Relaxed structures: Fm-3m Al(100) on Fm-3m Ba2MgWO6(100)

4 cells of Al(100) on 1 of Ba2MgWO6(100), with [01-1] along [011]; the film is strained by +1.5% and +1.5% in the plane and −1.5% along its normal. The learned potential PET-MAD placed the film on the substrate, for up to three pairs of terminations. DFT then relaxed up to 6 Å on each side of the interface, with the rest of the substrate held and the rest of the film rigid, and the same atoms of each slab alone.

The interface (24 Al, 10 Ba, 5 Mg, 30 O and 5 W atoms), relaxed in r2SCAN+rVV10:
74
Lattice="5.7104 0 0 0 5.7104 0 0 0 43.2" pbc="T T F"
O 5.702 5.709 6.543
Ba 2.865 0.004 6.727
Ba 0.002 2.854 6.726
O 2.856 2.852 6.755
Mg 0 0 8.587
O 1.496 1.495 8.681
O 4.215 1.493 8.683
W 2.856 2.856 8.686
O 1.496 4.214 8.68
O 4.217 4.213 8.679
O 2.856 2.855 10.618
Ba 2.857 0.002 10.714
Ba 0 2.856 10.714
O 0.001 5.708 10.806
W 0 0 12.728
O 1.365 1.365 12.728
O 4.346 1.365 12.728
Mg 2.855 2.855 12.728
O 1.365 4.346 12.728
O 4.346 4.346 12.728
O 0 0 14.659
Ba 2.855 0 14.747
Ba 0 2.855 14.747
O 2.855 2.855 14.836
Mg 0 0 16.766
O 1.49 1.49 16.766
O 4.22 1.49 16.766
W 2.855 2.855 16.766
O 1.49 4.22 16.766
O 4.22 4.22 16.766
O 2.855 2.855 18.696
Ba 2.855 0 18.785
Ba 0 2.855 18.785
O 0 0 18.874
W 0 0 20.785
O 1.363 1.362 20.814
O 4.348 1.362 20.814
O 1.362 4.348 20.814
O 4.348 4.348 20.814
Mg 2.855 2.855 20.868
O 0 0 22.715
Ba 2.856 0 22.866
Ba 0 2.855 22.866
O 2.856 2.855 23.014
Mg 0.001 0 24.643
O 1.414 1.413 24.942
O 4.299 1.413 24.942
O 1.413 4.297 24.942
O 4.298 4.298 24.942
W 2.856 2.855 25.051
Al 1.458 1.456 26.783
Al 4.255 1.456 26.783
Al 1.457 4.254 26.783
Al 4.255 4.254 26.783
Al 0.002 0 28.686
Al 2.857 0 28.728
Al 0.001 2.855 28.728
Al 2.857 2.855 28.802
Al 1.423 1.42 30.783
Al 4.292 1.42 30.783
Al 1.423 4.289 30.783
Al 4.292 4.289 30.783
Al 0.003 2.854 32.815
Al 2.858 2.854 32.815
Al 0.003 5.71 32.815
Al 2.858 5.71 32.815
Al 1.429 1.426 34.805
Al 4.285 1.426 34.805
Al 1.429 4.281 34.805
Al 4.285 4.281 34.805
Al 0.001 2.851 36.81
Al 2.856 2.851 36.81
Al 0.001 5.707 36.81
Al 2.856 5.707 36.81

The slab of Fm-3m Ba2MgWO6(100) alone (10 Ba, 5 Mg, 30 O and 5 W atoms), relaxed in r2SCAN+rVV10:
50
Lattice="5.7104 0 0 0 5.7104 0 0 0 32" pbc="T T F"
O 5.702 5.709 6.848
Ba 2.865 0.004 7.032
Ba 0.002 2.854 7.031
O 2.856 2.852 7.06
Mg 0 0 8.892
O 1.496 1.495 8.985
O 4.215 1.493 8.987
W 2.856 2.856 8.991
O 1.496 4.214 8.984
O 4.217 4.213 8.984
O 2.856 2.855 10.923
Ba 2.857 0.002 11.018
Ba 0 2.856 11.019
O 0.001 5.708 11.111
W 0 0 13.033
O 1.365 1.365 13.033
O 4.346 1.365 13.033
Mg 2.855 2.855 13.033
O 1.365 4.346 13.033
O 4.346 4.346 13.033
O 0 0 14.963
Ba 2.855 0 15.052
Ba 0 2.855 15.052
O 2.855 2.855 15.141
Mg 0 0 17.071
O 1.49 1.49 17.071
O 4.22 1.49 17.071
W 2.855 2.855 17.071
O 1.49 4.22 17.071
O 4.22 4.22 17.071
O 2.855 2.855 19.001
Ba 2.855 0 19.09
Ba 0 2.855 19.09
O 0 0 19.179
W 0 0 21.112
O 1.363 1.362 21.11
O 4.348 1.363 21.11
Mg 2.855 2.855 21.056
O 1.362 4.347 21.11
O 4.347 4.348 21.11
O -0.001 0 23.051
O 2.855 2.856 23.143
Ba 2.855 0 23.189
Ba 0 2.856 23.189
W 2.855 2.856 24.968
Mg 0 0.001 25.134
O 1.524 1.524 25.147
O 4.186 1.524 25.149
O 1.524 4.186 25.149
O 4.186 4.186 25.148

The strained slab of Fm-3m Al(100) alone (24 Al atoms), relaxed in r2SCAN+rVV10:
24
Lattice="5.7104 0 0 0 5.7104 0 0 0 23.04" pbc="T T F"
Al 1.436 1.427 6.394
Al 4.291 1.427 6.394
Al 1.436 4.282 6.395
Al 4.291 4.282 6.395
Al 0.009 0 8.401
Al 2.864 0 8.401
Al 0.009 2.855 8.401
Al 2.864 2.855 8.401
Al 1.437 1.428 10.469
Al 4.292 1.428 10.469
Al 1.437 4.283 10.469
Al 4.292 4.283 10.469
Al 0.009 0 12.518
Al 2.865 0 12.518
Al 0.009 2.855 12.518
Al 2.865 2.855 12.518
Al 1.436 1.427 14.507
Al 4.291 1.427 14.507
Al 1.436 4.282 14.507
Al 4.291 4.282 14.507
Al 0.007 2.852 16.513
Al 2.863 2.852 16.513
Al 0.007 5.707 16.513
Al 2.863 5.707 16.513

The interface (24 Al, 10 Ba, 5 Mg, 30 O and 5 W atoms), relaxed in r2SCAN+rVV10:
74
Lattice="5.7104 0 0 0 5.7104 0 0 0 44.8" pbc="T T F"
O 1.333 1.329 6.71
O 4.382 1.331 6.717
Mg 2.857 2.856 6.728
O 1.334 4.377 6.716
O 4.381 4.378 6.714
W 0.002 5.709 6.891
Ba 2.858 0.002 8.67
Ba 0.002 2.855 8.672
O 0.004 5.709 8.721
O 2.855 2.853 8.813
W 2.855 2.855 10.748
O 1.493 1.492 10.754
O 4.216 1.49 10.755
O 1.493 4.217 10.754
O 4.219 4.215 10.753
Mg 5.71 5.71 10.803
O 2.855 2.855 12.684
Ba 2.855 0 12.772
Ba 0 2.855 12.772
O 0 0 12.861
W 0 0 14.791
O 1.365 1.365 14.791
O 4.346 1.365 14.791
Mg 2.855 2.855 14.791
O 1.365 4.346 14.791
O 4.346 4.346 14.791
O 0 0 16.721
Ba 2.855 0 16.81
Ba 0 2.855 16.81
O 2.855 2.855 16.899
Mg 0 0 18.829
O 1.49 1.49 18.829
O 4.22 1.49 18.829
W 2.855 2.855 18.829
O 1.49 4.22 18.829
O 4.22 4.22 18.829
Ba 0.001 2.858 20.845
O 2.852 2.858 20.758
Ba 2.853 5.709 20.845
O 0.007 5.704 20.942
W 5.704 0.007 22.886
O 1.371 1.368 22.886
O 4.34 1.371 22.864
Mg 2.86 2.851 22.884
O 1.369 4.342 22.913
O 4.343 4.34 22.886
O 5.683 0.028 24.767
Ba 0.011 2.871 24.879
Ba 2.84 5.7 24.879
O 2.896 2.815 25.029
Al 2.856 2.856 26.785
Al 1.321 4.391 28.243
Al 1.372 1.401 28.3
Al 4.311 4.34 28.3
Al 2.863 2.85 30.121
Al 2.862 0.031 30.159
Al 5.658 0.054 30.197
Al 5.681 2.851 30.159
Al 1.415 1.438 32.212
Al 4.25 1.464 32.207
Al 1.428 4.286 32.151
Al 4.275 4.298 32.212
Al 2.845 0.014 34.23
Al 5.7 0.014 34.23
Al 2.845 2.869 34.23
Al 5.7 2.869 34.23
Al 1.416 1.44 36.219
Al 4.271 1.44 36.219
Al 1.416 4.295 36.219
Al 4.271 4.295 36.219
Al 2.843 0.011 38.225
Al 5.698 0.011 38.225
Al 2.843 2.866 38.225
Al 5.698 2.866 38.225

The slab of Fm-3m Ba2MgWO6(100) alone (10 Ba, 5 Mg, 30 O and 5 W atoms), relaxed in r2SCAN+rVV10:
50
Lattice="5.7104 0 0 0 5.7104 0 0 0 32" pbc="T T F"
O 1.333 1.329 6.845
O 4.381 4.378 6.849
O 4.382 1.331 6.852
Mg 2.857 2.856 6.863
O 1.334 4.377 6.851
W 0.002 5.709 7.026
Ba 2.858 0.002 8.805
Ba 0.002 2.855 8.807
O 2.855 2.853 8.948
O 0.004 5.709 8.856
O 1.493 1.492 10.889
O 4.216 1.49 10.89
W 2.855 2.855 10.883
O 1.493 4.217 10.889
O 4.219 4.215 10.888
Mg 5.71 5.71 10.938
O 2.855 2.855 12.819
Ba 2.855 0 12.907
Ba 0 2.855 12.907
O 0 0 12.996
W 0 0 14.926
O 1.365 1.365 14.926
O 4.346 1.365 14.926
Mg 2.855 2.855 14.926
O 1.365 4.346 14.926
O 4.346 4.346 14.926
O 0 0 16.857
Ba 2.855 0 16.945
Ba 0 2.855 16.945
O 2.855 2.855 17.034
Mg 0 0 18.964
O 1.49 1.49 18.964
O 4.22 1.49 18.964
W 2.855 2.855 18.964
O 1.49 4.22 18.964
O 4.22 4.22 18.964
O 2.854 2.856 20.89
Ba 2.855 0 20.972
Ba 0 2.857 20.972
O 0.002 5.707 21.076
W 5.71 0.002 23.011
O 1.36 1.361 23.011
O 4.35 1.362 23.006
O 1.36 4.35 23.019
O 4.348 4.352 23.014
Mg 2.854 2.858 23.108
O 5.707 0.005 24.943
Ba 2.854 0.024 24.968
Ba 5.698 2.861 24.968
O 2.872 2.825 25.148

The interface (24 Al, 10 Ba, 5 Mg, 30 O and 5 W atoms), relaxed in r2SCAN+rVV10:
74
Lattice="5.7104 0 0 0 5.7104 0 0 0 46.08" pbc="T T F"
O 2.858 2.857 6.632
Ba 5.708 2.857 6.766
O 1.432 1.504 8.522
O 4.282 1.503 8.523
W 2.856 2.855 8.457
O 1.432 4.206 8.523
O 4.281 4.206 8.522
Mg 0.001 0 8.751
O 2.857 2.855 10.446
Ba 2.855 0 10.52
Ba 0 2.856 10.607
O 0 5.708 10.711
W 0 0 12.626
O 1.365 1.365 12.626
O 4.346 1.365 12.626
Mg 2.855 2.855 12.626
O 1.365 4.346 12.626
O 4.346 4.346 12.626
O 0 0 14.556
Ba 2.855 0 14.645
Ba 0 2.855 14.645
O 2.855 2.855 14.734
Mg 0 0 16.664
O 1.49 1.49 16.664
O 4.22 1.49 16.664
W 2.855 2.855 16.664
O 1.49 4.22 16.664
O 4.22 4.22 16.664
O 2.855 2.855 18.594
Ba 2.855 0 18.683
Ba 0 2.855 18.683
O 0 0 18.771
W 0 0 20.702
O 1.365 1.365 20.702
O 4.346 1.365 20.702
Mg 2.855 2.855 20.702
O 1.365 4.346 20.702
O 4.346 4.346 20.702
O 0.001 0 22.624
Ba 0 2.855 22.714
Ba 2.856 0 22.81
O 2.857 2.855 22.864
Mg 0 0 24.609
O 1.464 1.509 24.767
O 4.252 1.51 24.768
W 2.855 2.855 24.793
O 1.464 4.202 24.766
O 4.252 4.2 24.767
Ba 5.709 2.855 26.566
O 2.854 2.856 26.762
Al 2.802 2.852 28.571
Al 2.228 0.021 29.336
Al 5.101 0.043 29.407
Al 5.222 2.902 29.743
Al 3.667 1.459 31.422
Al 3.667 4.338 31.424
Al 0.899 1.44 31.458
Al 0.898 4.356 31.465
Al 2.312 0.045 33.532
Al 5.153 0.044 33.471
Al 2.299 2.898 33.506
Al 5.142 2.897 33.497
Al 0.868 1.471 35.557
Al 3.724 1.471 35.557
Al 0.868 4.326 35.557
Al 3.724 4.326 35.557
Al 2.295 0.042 37.547
Al 5.15 0.042 37.547
Al 2.295 2.897 37.547
Al 5.15 2.897 37.547
Al 0.867 1.468 39.553
Al 3.722 1.468 39.553
Al 0.867 4.323 39.553
Al 3.722 4.323 39.553
